Relaxed structures: P212121 KAs(001) on R-3m KErS2(0001)

3 cells of KAs(001) on 10 of KErS2(0001), with [010] along [1-100]; the film is strained by +3.9% and +3.6% in the plane and −2.4% along its normal. The learned potential PET-MAD placed the film on the substrate, for up to three pairs of terminations. DFT then relaxed up to 6 Å on each side of the interface, with the rest of the substrate held and the rest of the film rigid, and the same atoms of each slab alone.

The interface (48 As, 30 Er, 78 K and 60 S atoms), relaxed in r2SCAN+rVV10:
216
Lattice="-5.9693 -3.4464 0 9.9488 -17.2319 0 0 0 57.6" pbc="T T F"
K 5.946 -17.247 6.69
K 3.956 -13.8 6.69
K 1.967 -10.354 6.69
K -0.023 -6.907 6.69
K -2.013 -3.461 6.69
S 5.966 -14.935 8.549
S 3.976 -11.489 8.549
S 1.986 -8.043 8.549
S -0.004 -4.596 8.549
S -1.993 -1.15 8.549
S 3.98 -18.379 8.581
S 1.99 -14.932 8.581
S 0.001 -11.486 8.581
S -1.989 -8.04 8.581
S -3.979 -4.593 8.581
Er 7.972 -16.078 10.046
Er 5.982 -12.631 10.046
Er 3.993 -9.185 10.046
Er 2.003 -5.739 10.046
Er 0.013 -2.292 10.046
Er 3.96 -16.094 10.084
Er 1.97 -12.648 10.084
Er -0.02 -9.201 10.084
Er -2.009 -5.755 10.084
Er -3.999 -2.308 10.084
S 5.982 -17.223 11.572
S 3.992 -13.776 11.572
S 7.945 -13.792 11.574
S 2.003 -10.33 11.572
S 5.955 -10.346 11.574
S 0.013 -6.884 11.572
S 3.966 -6.9 11.574
S 1.976 -3.453 11.574
S -1.977 -3.437 11.572
S -0.014 -0.007 11.574
K 3.979 -18.381 13.711
K 1.99 -14.934 13.711
K 5.969 -14.934 13.711
K 0 -11.488 13.711
K 3.979 -11.488 13.711
K -1.99 -8.041 13.711
K 1.99 -8.041 13.711
K -3.98 -4.595 13.711
K 0 -4.595 13.711
K -1.99 -1.149 13.711
S 3.979 -16.083 15.875
S 7.959 -16.083 15.875
S 1.99 -12.637 15.875
S 5.969 -12.637 15.875
S 0 -9.19 15.875
S 3.98 -9.19 15.875
S -1.99 -5.744 15.875
S 1.99 -5.744 15.875
S -3.98 -2.298 15.875
S 0 -2.298 15.875
Er 5.969 -17.232 17.343
Er 3.979 -13.786 17.343
Er 7.959 -13.786 17.343
Er 1.99 -10.339 17.343
Er 5.969 -10.339 17.343
Er 0 -6.893 17.343
Er 3.979 -6.893 17.343
Er -1.99 -3.446 17.343
Er 1.99 -3.446 17.343
Er 0 0 17.343
S 3.979 -18.381 18.812
S 1.99 -14.934 18.812
S 5.969 -14.934 18.812
S 0 -11.488 18.812
S 3.979 -11.488 18.812
S -1.99 -8.041 18.812
S 1.99 -8.041 18.812
S -3.98 -4.595 18.812
S 0 -4.595 18.812
S -1.99 -1.149 18.812
K 3.979 -16.083 20.976
K 7.959 -16.083 20.976
K 1.99 -12.637 20.976
K 5.969 -12.637 20.976
K 0 -9.19 20.976
K 3.98 -9.19 20.976
K -1.99 -5.744 20.976
K 1.99 -5.744 20.976
K -3.98 -2.298 20.976
K 0 -2.298 20.976
S 3.984 -13.812 23.147
S 1.965 -10.334 23.141
S 5.958 -10.347 23.126
S -3.972 -6.901 23.132
S -0.015 -6.911 23.145
S -1.977 -3.421 23.144
S 3.991 -20.643 23.169
S 5.977 -17.226 23.195
S 7.968 -13.816 23.183
S 3.957 -6.899 23.152
Er 1.964 -14.936 24.601
Er -0.026 -11.497 24.606
Er 3.958 -11.485 24.583
Er -2.018 -8.058 24.635
Er 1.967 -8.037 24.628
Er -3.94 -4.611 24.592
Er 0.017 -4.621 24.605
Er -1.953 -1.133 24.625
Er 3.993 -18.375 24.663
Er 5.966 -14.927 24.651
S 1.962 -12.66 26.022
S 0.055 -2.283 26.023
S 3.976 -16.065 26.121
S 5.915 -12.618 26.066
S -0.02 -9.2 26.105
S 3.975 -9.198 26.083
S -1.979 -5.774 26.053
S 1.94 -5.757 26.124
S -3.926 -2.299 26.114
S 7.987 -16.075 26.221
K 2.065 -10.477 28.024
K -1.717 -3.544 27.966
K 1.848 -16.935 28.146
K 3.894 -6.892 28.133
K 3.805 -13.642 28.183
K -5.655 -3.656 28.228
K 5.92 -17.33 28.298
K -0.39 -7.058 28.483
As 4.029 -15.841 30.443
As 0.352 -9.865 30.435
K 5.355 -9.563 30.522
As -3.17 -4.193 30.528
K 1.681 -3.738 30.789
As 1.79 -15.161 31.261
K 8.319 -15.106 31.293
As -1.816 -9.344 31.398
As -5.242 -3.597 31.631
As 2.193 -11.019 31.751
As -1.275 -5.294 31.782
As 5.616 -16.855 31.991
K 4.957 -13.322 32.433
K 1.538 -7.661 32.528
K -1.844 -1.979 32.535
As 1.651 -13.207 32.837
As -1.821 -7.414 32.97
As 4.87 -18.89 33.186
K -0.308 -10.583 34
K -3.595 -4.766 34.14
K 3.138 -16.104 34.161
K 7.011 -16.517 34.861
K 3.695 -10.774 34.861
K 0.379 -5.029 34.861
As 5.578 -13.549 35.978
As 2.262 -7.805 35.978
As -1.054 -2.061 35.978
K 4.503 -19.741 36.361
K 1.186 -13.997 36.361
K -2.13 -8.253 36.361
As 7.813 -14.075 36.932
As 4.496 -8.331 36.932
As 1.18 -2.587 36.932
As 7.317 -18.218 37.62
As 4.001 -12.474 37.62
As 0.685 -6.73 37.62
K 4.581 -15.871 38.18
K 1.265 -10.127 38.18
K -2.052 -4.383 38.18
As 7.96 -15.989 38.561
As 4.643 -10.245 38.561
As 1.327 -4.501 38.561
K 6.492 -12.999 39.696
K 3.176 -7.255 39.696
K -0.14 -1.511 39.696
K 5.709 -18.52 40.488
K 2.393 -12.775 40.488
K -0.924 -7.032 40.488
As 3.838 -15.741 41.623
As 0.522 -9.997 41.623
As -2.794 -4.253 41.623
K 8.223 -15.293 42.004
K 4.906 -9.549 42.004
K 1.59 -3.804 42.004
As 1.595 -15.22 42.558
As -1.721 -9.476 42.558
As -5.037 -3.732 42.558
As 5.406 -16.838 43.26
As 2.09 -11.094 43.26
As -1.227 -5.35 43.26
K 4.832 -13.413 43.826
K 1.516 -7.669 43.826
K -1.8 -1.925 43.826
As 4.757 -19.059 44.197
As 1.44 -13.315 44.197
As -1.876 -7.571 44.197
K 2.927 -16.291 45.335
K -0.389 -10.547 45.335
K -3.705 -4.803 45.335
K 7.045 -16.524 46.12
K 3.728 -10.78 46.12
K 0.412 -5.036 46.12
As 5.54 -13.539 47.25
As 2.224 -7.795 47.25
As -1.093 -2.051 47.25
K 4.484 -19.762 47.687
K 1.168 -14.018 47.687
K -2.148 -8.274 47.687
As 7.787 -14.091 48.191
As 4.471 -8.347 48.191
As 1.155 -2.603 48.191
As 7.276 -18.25 48.914
As 3.959 -12.507 48.914
As 0.643 -6.763 48.914
K 4.672 -16.044 49.297
K 1.355 -10.3 49.297
K -1.961 -4.556 49.297
As 7.91 -15.987 49.82
As 4.594 -10.243 49.82
As 1.278 -4.499 49.82
K 6.439 -12.925 50.893
K 3.123 -7.181 50.893
K -0.193 -1.437 50.893

The strained slab of P212121 KAs(001) alone (48 As and 48 K atoms), relaxed in r2SCAN+rVV10:
96
Lattice="-5.9693 -3.4464 0 9.9488 -17.2319 0 0 0 35.84" pbc="T T F"
K 5.815 -18.586 7.154
K 2.501 -12.847 7.152
K -0.816 -7.101 7.151
As 3.84 -15.786 8.178
As 0.527 -10.04 8.176
As -2.789 -4.294 8.176
K 8.138 -15.108 8.707
K 4.815 -9.359 8.702
K 1.502 -3.614 8.703
As 1.558 -15.198 9.086
As -1.754 -9.451 9.085
As -5.069 -3.707 9.088
As 5.426 -16.814 9.813
As 2.11 -11.073 9.812
As -1.204 -5.327 9.81
K 4.831 -13.413 10.346
K 1.517 -7.664 10.342
K -1.795 -1.924 10.347
As 4.776 -19.053 10.749
As 1.454 -13.311 10.746
As -1.86 -7.565 10.746
K 2.947 -16.253 11.891
K -0.366 -10.508 11.891
K -3.677 -4.761 11.894
K 7.035 -16.514 12.685
K 3.719 -10.77 12.685
K 0.402 -5.026 12.685
As 5.602 -13.546 13.802
As 2.285 -7.802 13.802
As -1.031 -2.058 13.802
K 4.526 -19.738 14.185
K 1.21 -13.994 14.185
K -2.107 -8.25 14.185
As 7.836 -14.072 14.756
As 4.52 -8.328 14.756
As 1.203 -2.584 14.756
As 7.341 -18.214 15.444
As 4.025 -12.47 15.444
As 0.708 -6.726 15.444
K 4.604 -15.868 16.004
K 1.288 -10.124 16.004
K -2.028 -4.38 16.004
As 7.983 -15.986 16.385
As 4.667 -10.242 16.385
As 1.35 -4.498 16.385
K 6.516 -12.996 17.52
K 3.2 -7.252 17.52
K -0.117 -1.508 17.52
K 5.732 -18.516 18.312
K 2.416 -12.772 18.312
K -0.9 -7.028 18.312
As 3.862 -15.738 19.447
As 0.546 -9.994 19.447
As -2.771 -4.25 19.447
K 8.246 -15.289 19.828
K 4.93 -9.545 19.828
K 1.613 -3.801 19.828
As 1.619 -15.217 20.382
As -1.697 -9.473 20.382
As -5.014 -3.729 20.382
As 5.429 -16.835 21.084
As 2.113 -11.091 21.084
As -1.203 -5.347 21.084
K 4.856 -13.409 21.651
K 1.539 -7.665 21.651
K -1.777 -1.921 21.651
As 4.78 -19.056 22.021
As 1.464 -13.312 22.021
As -1.852 -7.568 22.021
K 2.951 -16.287 23.159
K -0.366 -10.543 23.159
K -3.682 -4.799 23.159
K 7.068 -16.521 23.944
K 3.752 -10.777 23.944
K 0.435 -5.033 23.944
As 5.564 -13.536 25.074
As 2.247 -7.792 25.074
As -1.069 -2.048 25.074
K 4.508 -19.759 25.511
K 1.191 -14.015 25.511
K -2.125 -8.271 25.511
As 7.811 -14.088 26.015
As 4.495 -8.344 26.015
As 1.178 -2.6 26.015
As 7.299 -18.247 26.738
As 3.983 -12.503 26.738
As 0.667 -6.759 26.738
K 4.695 -16.04 27.122
K 1.379 -10.296 27.122
K -1.937 -4.552 27.122
As 7.934 -15.984 27.644
As 4.617 -10.24 27.644
As 1.301 -4.496 27.644
K 6.463 -12.922 28.717
K 3.146 -7.178 28.717
K -0.17 -1.434 28.717
